Relaxed structures from a DFT study of one Pd atom on free-standing monolayer 1H-MoS2 with two neighbouring S vacancies in the upper face

They can include metastable forms and reference structures, such as a clean host or a free molecule. Learned potentials proposed many of the starting structures, and made any amorphous part.

A slab (Mo27PdS52), relaxed in r2SCAN+rVV10:
80
Lattice="14.2758 8.2421 0 -14.2758 8.2421 0 0 0 17" pbc="T T F"
S 0.799 15.084 6.732
S -0.819 1.362 6.811
S -11.88 9.603 6.836
S -2.363 15.117 6.829
S -5.558 4.124 6.935
S -2.399 4.133 6.876
S 0.802 4.133 6.862
S -10.31 6.886 6.864
S -7.143 6.881 6.944
S -3.976 6.882 6.946
S -0.799 6.884 6.924
S 2.386 6.865 6.941
S 8.733 6.87 6.945
S -2.385 9.625 6.944
S 0.791 9.611 6.929
S 3.968 9.604 6.939
S 7.139 9.608 6.945
S 10.297 9.627 6.884
S 2.367 12.343 6.861
S -3.963 12.369 6.941
S -0.781 12.353 6.872
S 5.56 12.355 6.918
S 3.971 4.106 6.952
S 7.138 4.122 6.968
S 5.557 6.858 6.963
S -8.731 9.627 6.954
S -5.558 9.627 6.965
Mo 0.765 2.252 8.348
Mo -11.984 7.742 8.344
Mo -0.714 15.999 8.287
Mo -2.37 2.283 8.395
Mo -0.797 5.016 8.441
Mo -2.331 13.317 8.444
Mo 0.801 13.339 8.358
Mo 3.934 13.293 8.426
Mo -7.148 5.041 8.488
Mo -3.963 5.033 8.481
Mo 2.367 5.016 8.48
Mo 5.546 5.027 8.521
Mo 8.742 5.047 8.508
Mo -8.756 7.787 8.483
Mo -5.56 7.788 8.511
Mo -2.38 7.79 8.496
Mo 0.792 7.782 8.487
Mo 3.963 7.781 8.507
Mo 7.152 7.786 8.509
Mo 10.369 7.807 8.453
Mo -10.352 10.501 8.489
Mo -7.149 10.533 8.522
Mo -3.956 10.547 8.509
Mo 2.371 10.543 8.472
Mo 5.549 10.534 8.492
Mo 8.736 10.531 8.486
Mo -0.782 10.55 8.479
S 0.745 4.018 9.971
S -5.551 4.122 10.041
S -2.341 4.062 9.995
S -0.792 6.838 10.027
S 2.365 6.847 10.047
S -10.443 6.87 9.969
S 8.786 6.893 10.04
S -12.102 9.489 9.962
S 0.795 9.627 10.038
S 3.952 9.634 10.047
S 10.402 9.618 10.004
S -3.908 12.407 10.039
S 2.331 12.449 9.975
S 5.511 12.387 10.02
S -0.728 12.462 9.982
S -2.18 15.214 9.958
S 3.929 4.088 10.054
S 7.148 4.128 10.073
S -7.172 6.868 10.051
S -3.961 6.859 10.053
S 5.555 6.871 10.068
S -8.77 9.6 10.058
S -5.548 9.623 10.07
S -2.36 9.633 10.052
S 7.149 9.626 10.052
Pd -0.745 1.232 10.268

A slab (Mo27PdS52), relaxed in r2SCAN+rVV10:
80
Lattice="14.2758 8.2421 0 -14.2758 8.2421 0 0 0 17" pbc="T T F"
S -0.814 1.413 6.733
S 2.376 1.416 6.836
S 11.909 6.9 6.83
S 0.769 15.115 6.812
S -5.558 4.142 6.93
S -2.403 4.141 6.861
S 0.808 4.134 6.864
S -10.296 6.891 6.863
S -7.138 6.897 6.942
S -3.975 6.897 6.94
S -0.796 6.901 6.919
S 2.387 6.879 6.945
S 8.73 6.889 6.942
S -2.386 9.642 6.945
S 0.792 9.63 6.936
S 3.971 9.62 6.946
S 7.143 9.627 6.944
S 10.307 9.652 6.873
S -3.96 12.391 6.946
S -0.791 12.367 6.885
S 2.379 12.361 6.877
S 5.562 12.371 6.925
S 3.971 4.13 6.955
S 7.138 4.142 6.969
S 5.557 6.878 6.966
S -8.735 9.649 6.952
S -5.559 9.646 6.964
Mo 0.712 2.256 8.344
Mo -11.944 7.8 8.348
Mo 13.498 7.888 8.287
Mo -2.324 2.287 8.359
Mo -0.797 5.024 8.427
Mo 10.367 7.829 8.445
Mo 0.791 13.311 8.396
Mo 3.945 13.307 8.441
Mo 3.918 2.289 8.49
Mo -3.96 5.044 8.473
Mo 2.365 5.029 8.484
Mo 5.547 5.047 8.523
Mo -7.142 5.058 8.488
Mo 8.741 5.069 8.509
Mo -8.749 7.805 8.481
Mo -5.556 7.804 8.508
Mo -2.379 7.801 8.492
Mo 0.791 7.794 8.489
Mo 3.964 7.796 8.512
Mo 7.155 7.805 8.51
Mo 5.556 10.549 8.496
Mo -7.15 10.552 8.522
Mo -3.958 10.564 8.51
Mo -0.788 10.563 8.487
Mo 2.376 10.557 8.482
Mo 8.745 10.553 8.48
Mo -2.331 13.339 8.454
S 2.165 1.28 9.963
S 0.727 4.026 9.969
S -5.542 4.138 10.039
S -2.33 4.058 9.975
S -0.794 6.842 10.021
S -10.424 6.899 9.971
S -7.165 6.887 10.048
S -3.957 6.868 10.048
S 8.79 6.917 10.04
S 12.085 7.01 9.958
S 0.794 9.636 10.042
S 10.428 9.643 9.983
S -3.914 12.425 10.041
S 2.346 12.447 9.995
S 5.526 12.4 10.028
S -0.746 12.462 10.005
S 3.929 4.11 10.058
S 7.149 4.147 10.074
S 2.362 6.86 10.051
S 5.559 6.889 10.071
S -8.771 9.621 10.055
S -5.549 9.639 10.069
S -2.366 9.641 10.053
S 3.959 9.646 10.053
S 7.162 9.645 10.053
Pd 0.695 15.247 10.267

A slab (Mo27PdS52), relaxed in r2SCAN+rVV10:
80
Lattice="14.2758 8.2421 0 -14.2758 8.2421 0 0 0 17" pbc="T T F"
Pd 13.431 7.755 6.165
S -0.812 1.482 7.427
S 0.877 15.04 7.428
S 11.801 6.814 7.488
S 2.399 1.386 7.574
S -2.412 4.135 7.612
S 0.822 4.132 7.606
S -10.287 6.889 7.606
S 10.3 9.643 7.614
S -0.776 12.342 7.615
S 2.374 12.329 7.612
S -5.561 4.129 7.686
S 3.976 4.109 7.716
S 7.134 4.12 7.731
S -7.137 6.883 7.703
S -3.977 6.883 7.702
S -0.795 6.883 7.675
S 2.391 6.863 7.703
S 5.553 6.856 7.728
S 8.709 6.867 7.689
S -8.73 9.632 7.716
S -5.562 9.624 7.728
S -2.385 9.62 7.7
S 0.795 9.605 7.686
S 3.972 9.599 7.702
S 7.138 9.61 7.7
S -3.975 12.351 7.689
S 5.563 12.355 7.675
Mo 13.561 7.83 8.914
Mo 0.732 2.232 9.064
Mo -2.327 2.272 9.1
Mo -11.978 7.761 9.064
Mo 0.804 13.334 9.1
Mo 3.916 2.262 9.245
Mo -7.146 5.042 9.245
Mo -3.962 5.029 9.231
Mo -0.794 5.003 9.176
Mo 2.369 5.011 9.239
Mo -8.752 7.789 9.239
Mo 0.793 7.776 9.245
Mo 10.363 7.819 9.168
Mo -0.779 10.548 9.231
Mo 2.374 10.54 9.231
Mo 8.744 10.537 9.231
Mo -2.323 13.308 9.168
Mo 3.935 13.296 9.176
Mo 5.547 5.027 9.287
Mo 8.744 5.049 9.26
Mo -5.557 7.786 9.273
Mo -2.376 7.783 9.25
Mo 3.964 7.779 9.273
Mo 7.152 7.787 9.266
Mo -7.15 10.533 9.287
Mo -3.957 10.543 9.266
Mo 5.552 10.536 9.25
S 12.145 7.013 10.6
S 2.136 1.234 10.692
S -2.328 4.036 10.723
S 0.733 3.99 10.708
S -10.455 6.883 10.708
S 10.433 9.618 10.725
S -0.73 12.469 10.725
S 2.33 12.452 10.723
S -5.544 4.118 10.794
S 3.924 4.083 10.818
S 7.155 4.132 10.835
S -0.791 6.817 10.776
S 2.361 6.841 10.81
S -7.171 6.867 10.81
S -3.953 6.851 10.809
S 5.559 6.872 10.833
S 8.806 6.905 10.784
S -8.778 9.6 10.818
S -5.545 9.622 10.833
S -2.355 9.63 10.806
S 0.794 9.625 10.794
S 3.956 9.636 10.809
S 7.161 9.631 10.806
S -3.894 12.417 10.784
S 5.508 12.392 10.776

A slab (Mo27PdS52), relaxed in r2SCAN+rVV10:
80
Lattice="14.2758 8.2421 0 -14.2758 8.2421 0 0 0 17" pbc="T T F"
Pd -11.827 7.812 6.195
S 0.689 15.055 7.418
S -0.844 1.373 7.463
S 2.351 1.5 7.462
S -10.203 6.805 7.508
S -2.413 4.123 7.599
S 0.787 4.149 7.571
S 11.918 6.894 7.563
S 10.305 9.633 7.615
S -0.784 12.342 7.606
S 2.364 12.324 7.582
S 5.578 12.326 7.642
S -5.554 4.118 7.668
S 3.975 4.123 7.673
S 7.143 4.128 7.699
S -7.119 6.873 7.665
S -3.972 6.878 7.679
S -0.803 6.888 7.654
S 2.386 6.865 7.673
S 5.562 6.86 7.702
S 8.737 6.872 7.681
S -8.733 9.63 7.662
S -5.553 9.628 7.696
S -2.386 9.623 7.68
S 0.788 9.604 7.664
S 3.972 9.594 7.677
S 7.148 9.6 7.683
S -3.955 12.375 7.676
Mo 0.701 2.243 9.019
Mo -11.994 7.753 8.957
Mo 13.551 7.833 9
Mo -2.327 2.271 9.098
Mo 0.805 13.333 9.08
Mo 3.941 13.266 9.132
Mo 3.909 2.262 9.184
Mo -7.144 5.036 9.215
Mo -3.963 5.026 9.214
Mo -0.804 5.01 9.158
Mo 2.36 5.008 9.201
Mo 8.749 5.05 9.243
Mo -8.748 7.785 9.182
Mo -5.556 7.786 9.241
Mo -2.38 7.787 9.231
Mo 0.79 7.775 9.222
Mo 3.963 7.774 9.245
Mo 7.159 7.782 9.249
Mo 10.377 7.814 9.182
Mo -7.154 10.532 9.242
Mo -0.783 10.546 9.215
Mo 2.37 10.535 9.204
Mo 5.557 10.524 9.229
Mo 8.745 10.531 9.222
Mo -3.955 10.55 9.242
Mo -2.318 13.326 9.174
Mo 5.546 5.026 9.252
S -10.484 6.886 10.611
S -12.153 9.444 10.599
S -2.33 4.043 10.715
S 0.727 3.986 10.679
S 12.115 6.995 10.673
S 10.43 9.624 10.727
S 2.338 12.447 10.697
S 5.508 12.386 10.747
S -0.72 12.464 10.714
S -5.55 4.122 10.776
S 3.917 4.07 10.771
S -0.794 6.823 10.757
S 2.36 6.831 10.78
S -7.182 6.872 10.77
S -3.96 6.854 10.787
S 5.556 6.863 10.805
S 8.799 6.896 10.777
S -8.793 9.595 10.761
S -5.556 9.624 10.797
S -2.362 9.632 10.788
S 0.795 9.621 10.773
S 3.952 9.628 10.783
S 7.159 9.622 10.792
S -7.129 12.364 10.801
S -3.898 12.413 10.772

A slab (Mo27PdS52), relaxed in r2SCAN+rVV10:
80
Lattice="14.2758 8.2421 0 -14.2758 8.2421 0 0 0 17" pbc="T T F"
Pd 0.777 13.185 6.199
S 0.769 15.195 7.392
S -0.841 1.387 7.465
S 2.376 1.392 7.54
S 11.914 6.908 7.533
S -0.908 12.302 7.506
S 2.477 12.288 7.488
S -2.415 4.123 7.589
S 0.797 4.121 7.573
S -10.303 6.899 7.557
S -0.81 6.878 7.633
S 0.783 9.603 7.624
S 3.982 9.585 7.647
S 10.302 9.644 7.601
S 5.585 12.353 7.623
S -5.558 4.126 7.656
S 3.964 4.108 7.678
S 7.126 4.126 7.696
S -7.144 6.887 7.662
S -3.988 6.878 7.665
S 2.384 6.855 7.656
S 5.556 6.854 7.689
S 8.726 6.877 7.666
S -8.744 9.639 7.676
S -5.574 9.631 7.688
S -2.412 9.609 7.651
S 7.145 9.608 7.664
S -3.994 12.376 7.651
Mo 0.708 2.231 9.041
Mo -11.994 7.76 9.024
Mo 13.544 7.832 8.982
Mo 0.797 13.335 8.978
Mo -2.333 2.277 9.093
Mo -0.804 5.005 9.145
Mo -2.351 13.337 9.133
Mo 3.95 13.302 9.111
Mo 3.901 2.263 9.209
Mo -7.146 5.044 9.206
Mo -3.967 5.03 9.203
Mo 2.355 5.008 9.198
Mo 5.537 5.028 9.25
Mo 8.733 5.055 9.231
Mo -8.763 7.794 9.193
Mo -5.566 7.791 9.233
Mo -2.389 7.785 9.21
Mo 0.784 7.778 9.191
Mo 3.959 7.776 9.225
Mo 7.15 7.79 9.232
Mo 10.371 7.822 9.161
Mo -7.161 10.538 9.248
Mo -0.796 10.541 9.167
Mo 2.372 10.533 9.159
Mo 5.55 10.535 9.203
Mo 8.739 10.538 9.207
Mo -3.966 10.552 9.222
S 12.104 6.991 10.648
S -0.711 12.485 10.621
S 2.307 12.468 10.611
S 2.124 1.228 10.658
S 0.722 3.996 10.678
S -2.333 4.05 10.705
S -0.795 6.831 10.734
S -10.462 6.874 10.659
S 0.788 9.634 10.729
S 10.42 9.627 10.713
S -3.904 12.42 10.75
S 5.5 12.393 10.728
S -5.553 4.125 10.765
S 3.911 4.086 10.779
S 7.141 4.132 10.801
S 2.35 6.847 10.761
S -7.183 6.874 10.768
S -3.964 6.859 10.774
S 5.549 6.875 10.793
S 8.793 6.906 10.76
S -8.79 9.6 10.778
S -5.553 9.628 10.791
S -2.361 9.638 10.758
S 3.941 9.64 10.753
S 7.147 9.632 10.772

A slab (Mo27PdS52), relaxed in r2SCAN+rVV10:
80
Lattice="14.2758 8.2421 0 -14.2758 8.2421 0 0 0 17" pbc="T T F"
Pd -13.438 8.714 6.119
S -0.869 1.379 7.515
S 0.758 15.038 7.514
S 2.413 1.396 7.582
S 0.804 4.123 7.634
S -10.304 6.876 7.633
S 11.933 6.888 7.625
S -5.566 4.123 7.736
S -2.422 4.123 7.665
S -7.144 6.882 7.742
S -3.982 6.881 7.746
S -0.802 6.88 7.717
S 2.389 6.855 7.742
S 8.741 6.872 7.749
S -2.386 9.621 7.75
S 0.789 9.601 7.736
S 3.969 9.593 7.746
S 7.14 9.606 7.749
S 10.297 9.637 7.684
S -0.781 12.338 7.685
S 2.36 12.323 7.664
S 5.558 12.348 7.717
S -3.953 12.374 7.749
S 3.983 4.109 7.757
S 7.146 4.125 7.779
S 5.564 6.856 7.772
S -8.726 9.636 7.756
S -5.556 9.631 7.772
Mo 0.714 2.229 9.089
Mo -11.991 7.746 9.087
Mo -0.717 16.068 9.063
Mo -2.345 2.279 9.174
Mo -0.801 4.998 9.217
Mo 10.383 7.815 9.246
Mo -2.316 13.325 9.246
Mo 0.802 13.311 9.174
Mo 3.928 13.29 9.216
Mo 3.929 2.268 9.292
Mo -7.154 5.041 9.286
Mo -3.97 5.03 9.279
Mo 2.363 5 9.273
Mo 5.551 5.028 9.33
Mo 8.752 5.052 9.316
Mo -8.765 7.788 9.272
Mo -5.563 7.788 9.313
Mo -2.382 7.781 9.296
Mo 0.79 7.767 9.287
Mo 3.964 7.771 9.313
Mo 7.159 7.786 9.316
Mo -7.145 10.534 9.33
Mo -3.953 10.548 9.316
Mo -0.784 10.538 9.289
Mo 2.373 10.529 9.28
Mo 5.548 10.53 9.296
Mo 8.736 10.534 9.289
S 2.132 1.231 10.705
S 0.723 3.973 10.74
S -10.475 6.882 10.738
S 12.126 7 10.737
S -5.556 4.124 10.842
S -2.336 4.051 10.78
S -0.794 6.811 10.818
S 2.359 6.827 10.847
S -7.184 6.87 10.846
S 8.805 6.903 10.844
S 0.795 9.609 10.843
S 10.418 9.626 10.794
S -3.895 12.414 10.844
S -0.73 12.45 10.795
S 2.341 12.434 10.78
S 5.502 12.39 10.817
S 3.924 4.085 10.859
S 7.155 4.13 10.881
S -3.964 6.853 10.854
S 5.56 6.87 10.876
S -8.775 9.596 10.859
S -5.546 9.621 10.876
S -2.362 9.62 10.858
S 3.955 9.624 10.854
S 7.152 9.627 10.858

A slab (Mo27PdS52), relaxed in r2SCAN+rVV10:
80
Lattice="14.2758 8.2421 0 -14.2758 8.2421 0 0 0 17" pbc="T T F"
S -0.83 1.903 6.591
S -2.461 4.317 7.029
S 2.373 1.369 7.087
S 0.845 4.244 7.054
S 10.281 9.626 7.073
S -0.85 12.295 7.146
S 2.495 12.274 7.054
S -2.555 14.989 7.052
S 3.975 4.116 7.207
S -5.567 4.153 7.178
S 5.56 6.847 7.229
S -10.289 6.876 7.153
S -7.146 6.895 7.229
S -4 6.946 7.213
S 2.397 6.894 7.195
S 8.69 6.854 7.206
S -0.806 6.971 7.154
S -8.743 9.622 7.237
S -2.386 9.644 7.237
S 0.787 9.622 7.198
S 4.018 9.574 7.19
S 7.151 9.608 7.193
S -3.995 12.345 7.226
S 5.585 12.361 7.192
S 7.124 4.114 7.25
S -5.579 9.637 7.257
S 0.746 15.07 7.284
Pd 13.223 8.278 7.903
Mo -2.29 2.448 8.426
Mo 0.664 2.362 8.46
Mo -0.805 5.09 8.623
Mo 0.864 13.095 8.584
Mo 3.893 2.281 8.74
Mo 2.369 5.044 8.722
Mo -3.977 5.081 8.718
Mo -11.91 7.781 8.658
Mo 0.795 7.797 8.745
Mo 10.339 7.786 8.682
Mo 2.422 10.497 8.716
Mo 8.765 10.55 8.703
Mo 3.959 13.277 8.704
Mo -7.132 5.047 8.761
Mo 5.535 5.028 8.794
Mo 8.72 5.041 8.794
Mo -8.755 7.782 8.773
Mo -5.573 7.804 8.801
Mo -2.386 7.813 8.77
Mo 3.978 7.775 8.772
Mo 7.147 7.789 8.771
Mo -7.171 10.537 8.813
Mo -3.974 10.54 8.805
Mo 5.577 10.526 8.753
Mo -0.782 10.552 8.777
Mo -2.408 13.255 8.782
Mo -0.21 15.073 9.589
S 10.526 9.675 10.126
S 2.101 1.335 10.178
S 0.687 4.035 10.161
S -2.308 4.076 10.161
S 2.39 12.352 10.242
S -5.519 4.114 10.291
S 3.9 4.094 10.316
S -0.788 6.843 10.274
S 2.361 6.849 10.307
S -10.424 6.859 10.279
S -7.17 6.864 10.34
S -3.961 6.867 10.326
S 5.558 6.871 10.339
S 8.768 6.917 10.301
S -8.811 9.61 10.332
S -2.359 9.634 10.346
S 0.826 9.622 10.301
S 3.99 9.613 10.312
S 7.2 9.641 10.301
S 5.54 12.374 10.29
S -0.71 12.519 10.349
S 7.121 4.133 10.36
S 11.824 6.831 10.409
S -5.573 9.624 10.368
S -3.973 12.362 10.355

A slab (Mo27PdS52), relaxed in r2SCAN+rVV10:
80
Lattice="14.2758 8.2421 0 -14.2758 8.2421 0 0 0 17" pbc="T T F"
Pd -0.814 16.005 6.177
S 2.461 1.422 7.457
S -0.771 1.493 7.476
S 11.782 6.804 7.485
S 0.907 15.074 7.486
S -2.392 4.137 7.641
S 4.017 4.143 7.624
S 0.82 4.187 7.559
S -10.239 6.859 7.557
S -8.679 9.651 7.622
S 10.307 9.661 7.619
S -0.755 12.341 7.623
S 2.384 12.345 7.643
S -5.542 4.139 7.705
S 7.158 4.133 7.691
S -7.104 6.878 7.689
S -3.947 6.878 7.714
S -0.778 6.878 7.697
S 2.403 6.893 7.691
S 5.565 6.887 7.707
S 8.706 6.881 7.671
S -5.528 9.62 7.707
S -2.357 9.613 7.711
S 0.813 9.617 7.708
S 3.98 9.627 7.716
S 7.144 9.637 7.71
S -3.962 12.344 7.673
S 5.565 12.372 7.696
Mo 13.544 7.83 8.912
Mo 0.869 2.211 8.973
Mo -11.917 7.893 8.975
Mo -2.338 2.269 9.13
Mo -10.317 10.526 9.119
Mo 0.798 13.325 9.135
Mo -0.765 4.994 9.196
Mo 2.398 5.007 9.186
Mo 5.566 5.038 9.244
Mo 8.752 5.054 9.232
Mo -8.739 7.816 9.183
Mo 10.349 7.819 9.159
Mo -7.129 10.544 9.243
Mo 8.753 10.545 9.247
Mo -2.329 13.298 9.162
Mo 3.942 13.326 9.196
Mo -3.942 5.035 9.256
Mo -7.134 5.057 9.253
Mo -5.539 7.794 9.266
Mo -2.355 7.781 9.269
Mo 0.811 7.779 9.255
Mo 3.978 7.79 9.268
Mo 7.156 7.798 9.258
Mo -3.943 10.542 9.259
Mo -0.767 10.553 9.25
Mo 2.389 10.554 9.259
Mo 5.56 10.555 9.268
S 12.089 6.985 10.596
S -13.489 8.694 10.646
S 0.83 3.925 10.658
S -2.308 4.037 10.745
S 3.933 4.048 10.737
S -10.456 7 10.659
S -8.802 9.623 10.737
S 10.423 9.607 10.74
S -0.744 12.467 10.744
S 2.345 12.468 10.748
S -5.537 4.13 10.809
S 7.163 4.136 10.796
S -0.763 6.81 10.794
S 2.389 6.816 10.792
S -7.177 6.904 10.789
S -3.946 6.864 10.821
S 5.569 6.865 10.815
S 8.801 6.902 10.772
S -5.545 9.634 10.814
S -2.349 9.633 10.816
S 0.808 9.625 10.812
S 3.972 9.636 10.823
S 7.168 9.635 10.814
S -3.899 12.415 10.773
S 5.517 12.419 10.793

A slab (Mo27PdS52), relaxed in r2SCAN+rVV10:
80
Lattice="14.2758 8.2421 0 -14.2758 8.2421 0 0 0 17" pbc="T T F"
S -0.842 1.613 6.793
S 2.554 12.232 6.825
S -2.454 4.305 6.889
S -10.22 6.854 6.924
S 10.207 9.666 6.928
S 2.38 1.388 6.951
S -5.559 4.179 7
S 0.811 4.168 6.957
S 11.767 6.84 6.973
S -7.107 6.92 7.035
S -0.81 6.934 7.028
S 2.367 6.854 7.049
S 8.64 6.851 7.025
S -3.981 6.975 7.048
S 4.007 9.535 7.003
S 0.774 9.607 7.03
S 7.122 9.595 7.011
S -0.849 12.326 6.956
S 5.624 12.342 6.98
S 3.955 4.098 7.078
S 7.119 4.121 7.099
S 5.525 6.821 7.064
S -8.736 9.646 7.077
S -5.558 9.674 7.099
S -2.378 9.663 7.084
S -3.984 12.382 7.068
S 0.765 15.065 7.139
Mo 0.948 13.072 8.336
Mo 0.719 2.292 8.402
Mo -2.436 2.493 8.373
Mo -11.821 7.746 8.446
Pd 12.844 8.394 8.383
Mo -0.82 5.056 8.522
Mo 10.202 7.818 8.542
Mo 2.433 10.48 8.524
Mo 8.702 10.574 8.54
Mo 4.01 13.252 8.481
Mo 3.899 2.258 8.609
Mo 2.345 5.019 8.597
Mo 5.523 5.02 8.648
Mo -7.124 5.066 8.565
Mo -3.98 5.118 8.56
Mo 8.715 5.061 8.635
Mo -8.717 7.781 8.578
Mo -5.555 7.831 8.631
Mo -2.381 7.829 8.622
Mo 0.787 7.79 8.596
Mo 3.956 7.754 8.608
Mo 7.101 7.779 8.602
Mo 5.562 10.515 8.558
Mo -0.767 10.582 8.604
Mo -2.378 13.321 8.582
Mo -7.161 10.547 8.657
Mo -3.957 10.581 8.653
Mo 0.184 15.085 9.435
S 10.368 9.704 10.016
S 2.44 12.347 10.028
S 2.134 1.24 10.085
S 0.695 4.012 10.065
S -2.378 4.14 10.067
S -5.551 4.152 10.114
S -10.359 6.821 10.071
S -0.793 6.853 10.137
S 11.934 7.007 10.107
S 0.832 9.641 10.127
S 3.981 9.608 10.13
S 7.145 9.643 10.127
S 5.555 12.369 10.088
S -0.663 12.583 10.139
S 3.898 4.08 10.179
S 7.126 4.136 10.207
S 2.348 6.845 10.162
S -7.154 6.874 10.156
S -3.967 6.903 10.171
S 5.526 6.866 10.184
S 8.694 6.915 10.16
S -8.787 9.588 10.17
S -5.554 9.65 10.207
S -2.339 9.67 10.185
S -3.928 12.432 10.188
